Relaxed structures from a DFT study of these cases:
- an O vacancy with added 2 F near the interface of amorphous Al2O3 on amorphous SiO2
- an O vacancy near the interface of amorphous Al2O3 on amorphous SiO2

They can include metastable forms and reference structures, such as a clean host or a free molecule. Learned potentials proposed many of the starting structures, and made any amorphous part.

A periodic cell (Al52F2O147Si35), relaxed in r2SCAN:
236
Lattice="11 0 0 0 11 0 0 0 24.3453" pbc="T T T"
Al 2.394 8.422 0.032
Al 5.358 0.997 0.129
Al 2.499 2.911 0.128
O 2.882 6.347 0.189
Si 7.123 7.42 0.271
O 1.045 1.955 0.352
Si 8.897 5.154 0.401
O 4.199 8.704 0.359
O 4.068 2.147 0.491
Al 5.995 4.816 0.572
O 2.397 10.301 0.583
Al 0.889 0.216 0.736
Al 10.512 2.801 0.837
O 7.649 4.345 1.122
O 9.442 1.524 1.174
O 6.053 6.539 1.179
Al 9.842 7.766 1.233
O 8.082 8.295 1.289
O 9.552 6.036 1.631
Al 3.844 10.012 1.612
O 5.145 0.197 1.74
O 1.851 8.005 1.673
O 2.646 3.7 1.754
Al 2.382 6.328 1.921
O 5.441 4.079 2.05
Al 4.171 2.929 2.166
O 10.922 3.531 2.392
O 0.627 10.862 2.482
Al 8.514 1.242 2.568
O 10.49 8.547 2.604
O 7.498 10.817 2.804
O 1.184 5.536 2.921
Al 5.423 6.776 2.92
Al 7.42 9.07 2.907
Al 1.251 9.188 2.861
Al 7.127 4.092 2.978
Al 10.325 5.143 2.97
O 5.796 8.461 2.964
O 7.096 2.256 3.101
Al 1.524 3.686 3.175
O 3.674 6.445 3.18
O 3.072 9.879 3.178
Al 5.935 0.852 3.267
O 4.427 1.998 3.635
O 8.761 4.367 3.658
Al 0.347 0.876 3.899
O 1.681 1.993 3.863
O 6.348 5.583 3.904
O 9.618 1.333 3.962
O 8.372 8.382 4.192
O 10.162 6.259 4.304
Al 10.185 7.992 4.334
O 2.743 4.083 4.433
O 1.002 8.522 4.473
Al 3.861 10.283 4.692
O 5.55 10.841 4.704
Al 3.001 5.772 4.78
Al 3.159 2.353 4.982
Al 9.109 5.169 5.3
Al 9.431 2.35 5.399
O 10.902 3.277 5.412
O 0.302 10.897 5.436
O 3.016 0.553 5.608
O 3.521 8.824 5.645
Al 6.208 5.93 5.727
O 4.38 5.707 5.815
O 8.371 3.61 6.032
O 7.992 6.348 5.968
Al 7.856 8.212 5.975
Al 1.815 8.341 5.977
O 1.965 6.6 6.145
O 6.049 7.704 6.101
O 8.018 10.095 6.097
Al 6.516 0.028 6.245
O 10 8.383 6.163
Al 9.756 10.405 6.39
Al 1.625 0.168 6.593
O 9.549 1.216 6.732
O 6.558 1.645 6.726
O 3.506 2.973 6.683
O 10.284 5.455 6.683
Al 4.713 8.502 6.888
Al 10.98 3.921 7.013
O 6.084 4.585 6.994
Al 7.117 3.181 7.163
Al 4.322 4.561 7.257
O 5.649 9.941 7.277
O 1.668 9.533 7.37
Al 9.758 6.901 7.506
O 1.263 1.455 7.722
O 1.531 4.244 7.7
Al 1.805 5.963 7.865
O 8.259 8.124 7.865
O 10.077 10.443 8.201
Al 10.493 1.326 8.31
Al 2.516 2.825 8.257
O 3.521 5.883 8.343
O 10.108 3.13 8.38
O 0.388 6.975 8.473
O 3.982 8.749 8.537
O 8.811 5.812 8.782
Al 8.752 9.597 8.918
O 7.374 3.395 8.963
O 4.24 3.617 8.966
Al 2.404 9.377 9.026
Al 5.665 9.581 9.026
Al 8.999 4.132 9.354
Al 7.816 7.125 9.421
O 7.296 10.388 9.38
O 5.01 0.114 9.704
O 6.24 7.951 9.713
Al 5.821 3.669 9.825
F 9.179 8.232 9.896
O 1.915 2.741 9.951
O 2.386 10.856 9.984
Al 3.698 5.349 10.137
O 10.808 1.075 10.164
O 1.728 5.463 10.179
Al 0.63 6.876 10.261
O 1.861 8.207 10.322
O 5.576 5.279 10.419
Al 6.597 0.675 10.497
Al 1.589 1.257 10.827
O 8.222 1.334 10.841
O 9.768 4.168 10.933
F 9.465 10.107 10.945
O 5.857 2.404 11.089
O 3.996 6.88 11.115
Al 3.994 10.823 11.111
Si 9.604 0.669 11.202
O 7.79 6.63 11.16
Al 5.879 6.93 11.239
Al 1.499 3.976 11.287
O 10.469 7.114 11.483
Si 2.919 7.975 11.631
O 3.3 4.161 11.697
O 3.66 9.328 11.886
O 5.789 10.912 11.929
O 3.073 0.992 12.068
O 0.92 2.361 12.207
O 7.568 3.931 12.21
Si 9.043 7.006 12.205
Si 9.127 4.289 12.427
Si 6.392 2.947 12.589
O 10.088 0.725 12.724
O 0.907 4.919 12.657
O 2.026 7.372 12.809
O 6.006 7.731 12.807
O 8.566 8.264 13.106
O 9.141 5.712 13.166
O 5.286 3.854 13.341
Si 3.68 4.032 13.294
Si 10.781 2.06 13.362
Si 6.07 0.229 13.494
O 6.837 1.673 13.488
O 9.715 3.228 13.463
Si 1.634 5.986 13.589
Si 3.221 1.107 13.706
Si 7.08 8.399 13.796
O 3.087 2.688 14.015
O 3.066 5.31 14.077
O 6.875 10.004 14.113
O 4.633 0.492 14.183
O 2.107 0.207 14.439
O 0.665 6.426 14.782
O 0.155 1.754 14.887
O 7.075 7.724 15.265
Si 1.068 0.637 15.611
Si 10.973 6.537 16.216
O 0.238 10.389 16.16
O 10.328 8.009 16.445
O 9.795 5.446 16.457
O 1.867 1.315 16.813
Si 6.872 7.846 16.857
O 5.397 7.295 17.23
O 1.134 6.303 17.305
O 7.087 9.426 17.307
Si 10.68 9.351 17.269
O 8.151 1.195 17.606
O 7.796 6.739 17.591
O 1.722 3.757 17.655
Si 8.842 5.53 17.776
O 3.204 8.33 17.912
O 8.195 4.025 17.973
Si 1.886 2.234 18.122
O 9.44 9.989 18.061
Si 7.957 10.597 18.081
Si 1.863 5.246 18.26
O 3.42 5.697 18.279
Si 4.219 7.12 18.289
O 0.715 8.998 18.441
Si 8.009 2.527 18.598
O 3.311 2.019 18.864
O 9.759 6.073 19.006
Si 2.209 9.002 18.986
O 0.754 1.73 19.192
O 6.521 2.294 19.233
O 2.635 10.52 19.236
O 7.282 10.773 19.557
O 1.118 5.213 19.71
O 4.724 7.279 19.839
Si 3.334 0.788 19.921
O 9.055 2.423 19.859
O 4.834 0.404 20.236
Si 6.335 0.958 20.158
Si 10.681 5.726 20.293
O 2.341 8.123 20.342
Si 0.797 1.397 20.798
O 9.722 4.697 21.082
Si 3.67 7.524 21.056
O 2.379 1.212 21.186
Si 9.586 3.126 21.235
O 10.95 0.111 21.255
O 0.013 6.814 21.405
O 0.088 2.611 21.585
O 6.633 1.352 21.665
O 3.369 6.194 21.906
O 4.314 8.621 22.053
O 9.93 8.966 22.103
O 8.582 2.82 22.458
Si 10.107 10.506 22.519
Si 0.023 7.875 22.609
O 8.668 0.205 22.725
Si 7.721 1.502 22.833
O 1.533 8.367 22.908
O 2.488 4.072 23.236
Si 3.428 5.368 23.292
Si 5.064 9.149 23.35
O 5.129 10.721 23.362
O 6.481 8.377 23.524
O 4.96 4.911 23.585
O 8.001 6.244 23.883
O 10.852 10.521 23.934
O 10.495 7.386 24.058
O 6.889 1.723 24.195
O 10.011 4.174 24.214

A periodic cell (Al52F2O147Si35), relaxed in r2SCAN:
236
Lattice="11 0 0 0 11 0 0 0 24.3453" pbc="T T T"
Al 5.342 0.985 0.144
Al 2.399 8.374 0.056
Al 2.501 2.907 0.155
O 2.874 6.323 0.212
Si 7.129 7.406 0.243
O 1.058 1.932 0.366
Si 8.899 5.14 0.41
O 4.207 8.666 0.353
O 4.077 2.161 0.524
Al 5.996 4.811 0.586
O 2.412 10.261 0.597
Al 0.915 0.186 0.743
Al 10.521 2.792 0.823
O 9.42 1.533 1.123
O 7.648 4.332 1.134
O 6.072 6.535 1.179
Al 9.848 7.745 1.249
O 8.091 8.301 1.243
Al 3.858 9.957 1.628
O 5.128 0.173 1.746
O 9.535 6.019 1.654
O 1.873 7.973 1.71
O 2.629 3.711 1.778
Al 2.384 6.285 1.955
O 5.433 4.112 2.084
Al 4.163 2.957 2.195
O 10.921 3.527 2.376
Al 8.494 1.254 2.516
O 0.637 10.836 2.488
O 10.519 8.524 2.612
Al 7.393 9.086 2.819
O 7.483 10.828 2.767
Al 5.431 6.767 2.922
O 5.771 8.469 2.922
Al 1.264 9.16 2.895
Al 7.127 4.098 2.995
Al 10.321 5.124 2.994
O 1.173 5.526 2.97
O 7.08 2.259 3.092
Al 1.499 3.675 3.219
O 3.688 6.417 3.203
O 3.066 9.843 3.191
Al 5.918 0.852 3.261
O 4.418 1.987 3.635
O 8.77 4.315 3.691
Al 0.324 0.857 3.887
O 9.616 1.367 3.891
O 1.656 1.981 3.893
O 6.393 5.613 3.928
O 8.361 8.373 4.072
O 10.114 6.274 4.295
Al 10.182 8 4.341
O 2.765 4.058 4.437
O 0.984 8.52 4.539
Al 3.848 10.271 4.694
O 5.53 10.833 4.695
Al 3.026 5.742 4.818
Al 3.159 2.33 4.99
Al 9.399 2.489 5.25
O 10.88 3.42 5.311
Al 9.1 5.216 5.332
O 0.236 10.892 5.425
O 2.985 0.528 5.602
O 3.557 8.815 5.66
O 4.427 5.667 5.82
Al 6.222 5.945 5.772
Al 7.878 8.247 5.795
O 8.347 3.679 6.032
O 7.993 6.414 6.03
Al 1.868 8.295 6.014
O 7.972 10.099 6.009
O 6.087 7.745 6.121
Al 6.497 0.054 6.223
O 2.024 6.561 6.176
O 9.809 8.356 6.165
Al 9.644 10.556 6.369
Al 1.576 0.143 6.569
O 9.526 1.364 6.6
O 6.537 1.679 6.657
O 3.536 2.944 6.678
O 10.258 5.48 6.696
Al 4.752 8.554 6.915
Al 10.989 3.956 6.966
O 6.121 4.612 7.066
Al 7.133 3.179 7.168
Al 4.355 4.528 7.276
O 5.725 9.965 7.314
O 1.667 9.529 7.361
O 1.554 4.221 7.649
Al 9.785 6.923 7.551
O 1.248 1.459 7.68
Al 1.849 5.914 7.974
O 9.952 10.653 8.127
Al 10.477 1.383 8.247
Al 2.516 2.804 8.232
O 10.139 3.148 8.361
O 3.588 5.847 8.36
O 0.436 6.951 8.361
O 8.658 8.102 8.436
O 4.011 8.794 8.525
O 8.729 5.691 8.776
O 7.383 3.29 8.975
O 4.255 3.558 8.965
Al 2.441 9.431 9.011
Al 5.806 9.562 9.047
Al 9.136 9.595 9.245
Al 8.996 4.058 9.364
Al 7.713 6.967 9.394
O 7.457 10.254 9.523
O 6.184 7.854 9.632
F 10.782 8.927 9.623
O 5.137 0.088 9.717
Al 5.825 3.626 9.822
O 1.864 2.779 9.914
O 2.471 10.924 9.952
Al 3.714 5.359 10.149
O 1.69 5.577 10.086
Al 0.559 7.193 10.126
O 10.833 0.999 10.188
O 2.006 8.232 10.298
O 5.617 5.26 10.414
Al 6.695 0.617 10.537
Al 1.62 1.294 10.823
O 8.282 1.337 10.907
O 9.792 4.127 10.931
O 5.895 2.391 11.108
O 7.789 6.755 11.145
F 9.384 10.048 11.093
Al 4.054 10.843 11.095
Al 1.427 4.075 11.193
O 4.026 6.85 11.181
Si 9.655 0.66 11.266
Al 5.868 6.939 11.253
O 10.339 7.213 11.329
O 3.252 4.193 11.642
Si 2.969 7.993 11.638
O 3.729 9.343 11.88
O 5.828 10.931 11.97
O 3.104 1.006 12.055
O 0.931 2.405 12.193
O 7.586 3.96 12.232
Si 9.03 7.056 12.207
Si 9.156 4.295 12.423
Si 6.4 2.972 12.593
O 0.869 5.004 12.586
O 10.155 0.72 12.778
O 2.016 7.437 12.8
O 6.023 7.76 12.812
O 9.171 5.741 13.122
Si 3.654 4.054 13.237
O 8.572 8.281 13.156
O 5.263 3.894 13.281
Si 10.828 2.094 13.375
Si 6.082 0.265 13.532
O 6.835 1.718 13.531
O 9.739 3.245 13.473
Si 1.616 6.032 13.546
Si 3.232 1.129 13.693
Si 7.076 8.427 13.825
O 3.086 2.714 13.982
O 3.04 5.332 14.019
O 4.636 0.523 14.203
O 6.88 10.032 14.157
O 2.11 0.227 14.417
O 0.656 6.435 14.763
O 0.204 1.808 14.906
O 7.053 7.731 15.283
Si 1.087 0.65 15.606
O 0.232 10.409 16.137
Si 10.976 6.537 16.205
O 10.346 8.014 16.438
O 9.789 5.456 16.452
O 1.902 1.285 16.822
Si 6.863 7.843 16.878
O 1.134 6.277 17.291
O 5.396 7.272 17.251
O 7.072 9.422 17.329
Si 10.685 9.366 17.251
O 8.141 1.196 17.608
O 7.802 6.742 17.601
O 1.703 3.726 17.665
Si 8.846 5.53 17.779
O 3.189 8.291 17.908
O 8.202 4.023 17.977
O 9.438 9.992 18.04
Si 1.89 2.205 18.133
Si 7.954 10.597 18.086
Si 1.854 5.221 18.256
O 3.415 5.662 18.274
Si 4.208 7.088 18.296
O 0.721 9.025 18.427
Si 8.011 2.525 18.604
O 3.31 2.011 18.889
O 9.763 6.066 19.012
Si 2.211 8.989 18.981
O 0.756 1.677 19.191
O 6.526 2.296 19.249
O 2.679 10.493 19.228
O 7.294 10.776 19.568
O 1.115 5.202 19.71
O 4.7 7.25 19.848
Si 3.343 0.768 19.933
O 9.06 2.41 19.86
Si 6.346 0.959 20.174
O 4.846 0.407 20.259
Si 10.679 5.709 20.301
O 2.322 8.111 20.341
Si 0.794 1.364 20.801
O 9.717 4.676 21.084
Si 3.649 7.515 21.064
O 2.373 1.166 21.194
Si 9.596 3.104 21.24
O 10.927 0.097 21.273
O 0.015 6.788 21.422
O 0.105 2.601 21.571
O 6.65 1.346 21.681
O 3.357 6.192 21.929
O 4.3 8.626 22.04
O 9.935 8.938 22.13
O 8.613 2.777 22.476
Si 10.101 10.481 22.544
Si 0.03 7.845 22.629
O 8.653 0.16 22.761
Si 7.73 1.476 22.859
O 1.54 8.336 22.928
O 2.489 4.055 23.251
Si 3.423 5.355 23.308
Si 5.055 9.135 23.342
O 5.124 10.708 23.375
O 6.472 8.352 23.495
O 4.957 4.903 23.601
O 8.008 6.221 23.876
O 10.861 10.503 23.95
O 10.509 7.351 24.079
O 6.879 1.706 24.211
O 10.018 4.174 24.211

A periodic cell (Al52F2O147Si35), relaxed in r2SCAN:
236
Lattice="11 0 0 0 11 0 0 0 24.3453" pbc="T T T"
Al 2.385 8.382 0.047
Al 5.348 0.984 0.135
Al 2.495 2.896 0.153
O 2.87 6.321 0.202
Si 7.123 7.396 0.25
O 1.047 1.93 0.378
Si 8.894 5.129 0.411
O 4.193 8.674 0.356
O 4.07 2.146 0.52
Al 5.992 4.796 0.587
O 2.391 10.268 0.605
Al 0.891 0.189 0.764
Al 10.513 2.784 0.848
O 7.644 4.328 1.141
O 9.431 1.516 1.178
O 6.061 6.524 1.18
Al 9.85 7.742 1.23
O 8.089 8.287 1.251
O 9.547 6.016 1.642
Al 3.845 9.975 1.62
O 5.135 0.173 1.743
O 1.859 7.97 1.698
O 2.628 3.69 1.782
Al 2.377 6.287 1.941
O 5.429 4.091 2.081
Al 4.162 2.933 2.194
O 10.914 3.523 2.4
O 0.624 10.835 2.511
Al 8.499 1.25 2.569
O 10.513 8.509 2.605
Al 7.402 9.077 2.826
O 7.487 10.819 2.788
Al 5.421 6.758 2.919
O 5.788 8.45 2.944
Al 1.258 9.158 2.886
Al 7.123 4.093 3.002
Al 10.311 5.125 2.996
O 1.179 5.518 2.969
O 7.077 2.253 3.107
Al 1.504 3.663 3.216
O 3.676 6.414 3.192
O 3.068 9.837 3.189
Al 5.917 0.844 3.268
O 4.409 1.974 3.646
O 8.753 4.359 3.687
Al 0.316 0.846 3.92
O 1.645 1.973 3.912
O 6.362 5.598 3.927
O 9.599 1.342 3.964
O 8.378 8.383 4.091
O 10.142 6.256 4.321
Al 10.189 7.98 4.337
O 2.748 4.048 4.457
O 0.976 8.517 4.527
Al 3.855 10.253 4.699
O 5.541 10.811 4.692
Al 3.004 5.739 4.799
Al 3.15 2.318 5.013
Al 9.117 5.178 5.348
Al 9.399 2.382 5.388
O 10.854 3.346 5.387
O 0.239 10.869 5.454
O 2.989 0.506 5.609
O 3.549 8.778 5.641
O 4.394 5.683 5.818
Al 6.203 5.919 5.759
Al 7.869 8.2 5.794
O 8.347 3.636 6.048
O 7.986 6.377 6.012
Al 1.859 8.295 5.996
O 6.089 7.715 6.143
O 7.97 10.026 6.128
Al 6.492 0.015 6.234
O 1.982 6.559 6.169
O 9.826 8.339 6.195
Al 9.694 10.415 6.429
Al 1.586 0.135 6.592
O 6.553 1.645 6.646
O 9.488 1.229 6.715
O 3.524 2.923 6.713
O 10.286 5.485 6.722
Al 4.725 8.496 6.91
Al 0.003 3.949 7.004
O 6.082 4.582 7.029
Al 7.099 3.161 7.162
Al 4.317 4.527 7.274
O 5.623 9.961 7.281
O 1.659 9.5 7.356
Al 9.816 6.907 7.622
O 1.228 1.464 7.666
O 1.565 4.212 7.691
Al 1.847 5.923 7.934
O 10.096 10.493 8.202
Al 10.48 1.365 8.285
Al 2.499 2.76 8.299
O 10.104 3.153 8.337
O 3.579 5.881 8.337
O 0.44 6.97 8.469
O 3.984 8.751 8.53
O 8.759 8.118 8.551
O 8.7 5.702 8.747
O 7.346 3.316 8.961
O 4.231 3.612 9.001
Al 2.426 9.406 9.01
Al 5.669 9.591 9.025
Al 8.888 9.726 9.164
Al 8.968 4.058 9.347
Al 7.699 6.982 9.391
O 7.301 10.3 9.438
O 6.173 7.886 9.597
O 5.079 0.171 9.677
Al 5.817 3.66 9.839
O 2.511 10.931 9.843
O 1.886 2.647 9.982
O 10.74 1.158 10.094
Al 3.712 5.334 10.131
O 1.746 5.452 10.076
Al 0.665 6.89 10.251
O 1.88 8.225 10.29
O 5.612 5.295 10.414
Al 6.618 0.677 10.506
O 8.251 1.272 10.72
F 9.505 10.032 10.85
Al 1.518 1.099 10.925
O 9.73 4.168 10.921
Al 3.999 10.897 11.044
O 5.929 2.453 11.134
O 7.755 6.771 11.126
O 3.971 6.868 11.131
O 10.271 7.405 11.113
Si 9.645 0.691 11.189
Al 1.497 3.925 11.244
Al 5.824 6.977 11.225
Si 2.927 8.032 11.599
O 3.293 4.165 11.667
O 3.748 9.35 11.763
F 0.837 10.758 11.806
O 5.819 10.954 11.939
O 3.148 1.051 12.058
Si 9.029 7.162 12.104
O 0.877 2.412 12.236
O 7.611 4.022 12.345
Si 9.184 4.383 12.441
O 0.888 5.091 12.457
Si 6.426 3.011 12.634
O 9.804 0.93 12.749
O 2.002 7.47 12.782
O 5.997 7.784 12.785
O 9.269 5.877 13.03
O 8.546 8.377 13.05
O 5.279 3.911 13.336
Si 3.671 4.051 13.266
Si 10.727 2.124 13.374
Si 6.079 0.286 13.503
O 6.857 1.725 13.52
O 9.834 3.435 13.55
Si 1.617 6.047 13.509
Si 3.237 1.139 13.692
Si 7.066 8.458 13.778
O 3.083 2.725 14.008
O 3.021 5.34 14.005
O 6.858 10.046 14.138
O 4.653 0.552 14.2
O 2.147 0.241 14.456
O 0.635 6.418 14.717
O 0.104 1.705 14.872
O 7.085 7.733 15.225
Si 1.058 0.622 15.586
O 0.269 10.338 16.121
Si 10.972 6.518 16.169
O 9.803 5.42 16.426
O 10.32 7.982 16.424
O 1.794 1.308 16.827
Si 6.885 7.842 16.823
O 1.153 6.285 17.236
O 5.408 7.306 17.216
Si 10.695 9.325 17.24
O 7.113 9.415 17.278
O 7.8 6.717 17.541
O 8.165 1.187 17.593
O 1.725 3.751 17.659
Si 8.849 5.514 17.743
O 3.228 8.352 17.925
O 8.202 4.011 17.957
O 9.464 9.984 18.034
Si 1.865 2.226 18.128
Si 7.978 10.585 18.057
Si 1.872 5.253 18.226
O 3.429 5.707 18.244
Si 4.233 7.126 18.278
O 0.721 8.956 18.418
Si 8.018 2.514 18.586
O 3.303 1.993 18.842
O 9.758 6.067 18.975
Si 2.204 8.989 18.993
O 0.75 1.749 19.229
O 6.531 2.275 19.226
O 2.589 10.51 19.284
O 7.292 10.752 19.53
O 1.131 5.254 19.68
O 9.06 2.412 19.85
O 4.728 7.253 19.837
Si 3.329 0.782 19.92
Si 6.339 0.93 20.135
O 4.834 0.381 20.201
Si 10.685 5.736 20.263
O 2.338 8.091 20.337
Si 0.81 1.397 20.828
O 9.75 4.688 21.054
Si 3.67 7.5 21.051
O 2.402 1.243 21.196
Si 9.577 3.123 21.227
O 0.011 0.082 21.296
O 10.991 6.828 21.381
O 0.057 2.58 21.625
O 6.631 1.295 21.652
O 3.372 6.176 21.918
O 4.304 8.608 22.044
O 9.916 8.967 22.133
O 8.527 2.856 22.425
Si 10.125 10.505 22.544
Si 0.012 7.862 22.609
O 8.709 0.251 22.727
Si 7.712 1.511 22.815
O 1.523 8.345 22.921
O 2.482 4.05 23.254
Si 3.423 5.347 23.303
Si 5.05 9.129 23.345
O 5.115 10.702 23.375
O 6.468 8.351 23.51
O 4.953 4.89 23.603
O 7.999 6.21 23.88
O 10.842 10.492 23.976
O 10.491 7.345 24.052
O 6.872 1.72 24.178
O 10.002 4.148 24.218

A periodic cell (Al52F2O147Si35, charge +1, net moment 1 μB), relaxed in r2SCAN:
236
Lattice="11 0 0 0 11 0 0 0 24.3453" pbc="T T T"
Al 2.385 8.401 0.029
Al 5.363 1.003 0.121
Al 2.509 2.909 0.138
O 2.883 6.339 0.191
Si 7.129 7.413 0.238
O 4.189 8.703 0.347
O 1.055 1.953 0.369
Si 8.906 5.151 0.407
O 4.085 2.164 0.512
Al 6.01 4.811 0.585
O 2.37 10.289 0.594
Al 0.869 0.217 0.75
Al 10.528 2.812 0.842
O 7.662 4.346 1.149
O 9.46 1.534 1.182
O 6.077 6.54 1.182
Al 9.86 7.762 1.198
O 8.099 8.308 1.233
O 9.554 6.04 1.643
Al 3.833 10.018 1.589
O 5.142 0.194 1.734
O 1.868 7.991 1.687
O 2.647 3.707 1.771
Al 2.394 6.313 1.923
O 5.446 4.112 2.088
Al 4.18 2.948 2.181
O 10.929 3.553 2.401
O 0.617 10.873 2.505
Al 8.511 1.266 2.558
O 10.517 8.533 2.575
Al 7.422 9.095 2.805
Al 1.257 9.199 2.846
O 7.498 10.838 2.778
Al 5.45 6.778 2.913
Al 7.136 4.106 2.999
Al 10.328 5.155 2.989
O 1.21 5.544 2.976
O 5.816 8.464 2.959
O 7.09 2.27 3.108
Al 1.529 3.688 3.196
O 3.704 6.438 3.176
O 3.068 9.881 3.167
Al 5.932 0.86 3.253
O 4.415 1.989 3.641
O 8.764 4.383 3.697
Al 0.315 0.882 3.916
O 1.652 2.005 3.913
O 9.593 1.358 3.969
O 6.362 5.611 3.957
O 8.394 8.401 4.08
O 10.156 6.28 4.324
Al 10.197 8.008 4.306
O 2.779 4.07 4.448
O 0.965 8.578 4.494
Al 3.037 5.763 4.749
Al 3.86 10.307 4.666
O 5.551 10.841 4.688
Al 3.152 2.343 5.003
Al 9.123 5.199 5.339
Al 9.385 2.385 5.396
O 10.861 3.312 5.425
O 0.24 10.904 5.46
O 2.998 0.542 5.615
O 3.559 8.823 5.604
Al 6.203 5.944 5.774
Al 7.878 8.227 5.775
O 4.366 5.745 5.875
Al 1.871 8.358 5.935
O 8.354 3.662 6.066
O 8.011 6.404 6.053
O 1.966 6.608 6.065
O 6.102 7.741 6.126
O 7.972 10.044 6.125
Al 6.498 0.044 6.227
O 9.833 8.358 6.191
Al 9.698 10.424 6.426
Al 1.588 0.165 6.586
O 9.466 1.233 6.73
O 6.541 1.675 6.652
O 3.48 2.97 6.731
O 10.316 5.489 6.715
Al 4.739 8.543 6.864
Al 10.956 3.922 7.033
O 6.061 4.607 7.046
Al 7.092 3.188 7.168
Al 4.293 4.55 7.299
O 1.669 9.514 7.335
O 5.633 9.99 7.281
Al 9.774 6.908 7.584
O 1.215 1.475 7.682
Al 1.772 5.962 7.723
O 1.498 4.236 7.767
O 10.097 10.492 8.208
Al 10.461 1.355 8.294
Al 2.465 2.77 8.298
O 10.077 3.137 8.371
O 3.412 5.868 8.402
O 0.441 6.948 8.452
O 3.996 8.733 8.495
O 8.763 8.116 8.559
O 8.704 5.699 8.751
O 7.331 3.33 8.971
O 4.22 3.649 9.028
Al 2.442 9.393 8.98
Al 5.671 9.584 9.016
Al 8.887 9.726 9.165
Al 8.953 4.058 9.369
Al 7.7 6.982 9.396
O 7.298 10.286 9.451
O 6.168 7.875 9.605
O 5.077 0.166 9.676
O 2.512 10.899 9.846
Al 5.817 3.656 9.858
O 1.901 2.609 9.994
O 10.747 1.15 10.109
Al 3.716 5.305 10.167
Al 0.619 6.936 10.216
O 1.635 5.434 10.34
O 1.882 8.212 10.276
O 5.602 5.289 10.438
Al 6.617 0.665 10.509
O 8.246 1.28 10.7
Al 1.515 1.038 10.921
O 9.716 4.16 10.943
F 9.492 10.04 10.859
Al 4.011 10.891 11.049
O 3.954 6.843 11.144
O 7.751 6.753 11.13
O 10.255 7.432 11.114
Si 9.632 0.697 11.191
O 5.93 2.452 11.154
Al 5.823 6.973 11.234
Al 1.514 3.804 11.283
Si 2.928 8.029 11.583
O 3.293 4.125 11.696
O 3.763 9.334 11.747
F 0.817 10.731 11.826
O 5.811 10.952 11.945
O 3.131 1.027 12.063
Si 9.015 7.17 12.107
O 0.881 2.39 12.267
O 7.613 4.005 12.402
O 0.922 5.124 12.442
Si 9.174 4.386 12.46
Si 6.428 2.987 12.661
O 9.776 0.957 12.75
O 2.013 7.491 12.797
O 5.986 7.764 12.796
O 9.29 5.885 13.025
O 8.529 8.38 13.05
Si 3.687 4.02 13.294
Si 10.718 2.113 13.404
O 5.286 3.891 13.367
Si 6.066 0.267 13.515
O 6.856 1.7 13.538
O 9.904 3.481 13.559
Si 1.679 6.1 13.559
Si 3.219 1.117 13.701
Si 7.053 8.441 13.794
O 3.068 2.708 14.02
O 3.04 5.331 14.013
O 6.836 10.026 14.149
O 4.637 0.538 14.203
O 2.12 0.226 14.452
O 0.624 6.365 14.709
O 0.084 1.685 14.894
O 7.093 7.712 15.232
Si 1.05 0.603 15.606
O 0.261 10.321 16.133
Si 10.968 6.49 16.185
O 9.798 5.398 16.418
O 10.337 7.962 16.409
O 1.807 1.296 16.825
Si 6.889 7.825 16.833
O 1.172 6.255 17.215
O 5.41 7.287 17.205
Si 10.694 9.3 17.251
O 7.111 9.398 17.285
O 7.805 6.698 17.543
O 8.178 1.161 17.599
O 1.74 3.734 17.655
Si 8.847 5.489 17.745
O 3.23 8.334 17.912
O 8.204 3.987 17.951
O 9.46 9.945 18.044
Si 1.877 2.211 18.133
Si 7.979 10.564 18.071
Si 1.889 5.233 18.227
O 3.442 5.693 18.243
Si 4.24 7.115 18.276
O 0.725 8.926 18.419
Si 8.023 2.492 18.589
O 3.313 1.978 18.846
O 9.775 6.047 18.958
Si 2.212 8.976 18.986
O 0.755 1.732 19.224
O 6.533 2.254 19.218
O 2.595 10.499 19.265
O 7.297 10.737 19.543
O 1.142 5.244 19.673
O 4.743 7.257 19.829
Si 3.336 0.762 19.921
O 9.065 2.404 19.852
Si 6.341 0.919 20.141
O 4.839 0.361 20.209
Si 10.696 5.727 20.255
O 2.35 8.083 20.331
Si 0.814 1.382 20.825
O 9.762 4.683 21.049
Si 3.687 7.506 21.044
O 2.404 1.218 21.194
Si 9.59 3.118 21.225
O 0.004 0.074 21.295
O 0 6.833 21.358
O 0.071 2.575 21.618
O 6.631 1.313 21.653
O 3.395 6.184 21.912
O 4.308 8.624 22.034
O 9.908 8.959 22.132
O 8.548 2.853 22.43
Si 10.115 10.498 22.539
Si 0.015 7.859 22.59
O 8.698 0.242 22.72
Si 7.72 1.516 22.811
O 1.522 8.357 22.905
O 2.493 4.066 23.245
Si 3.438 5.359 23.296
Si 5.052 9.148 23.334
O 5.115 10.72 23.368
O 6.466 8.364 23.503
O 4.965 4.9 23.61
O 8.001 6.222 23.876
O 10.503 7.326 24.034
O 10.825 10.489 23.977
O 6.891 1.731 24.182
O 10.015 4.172 24.216
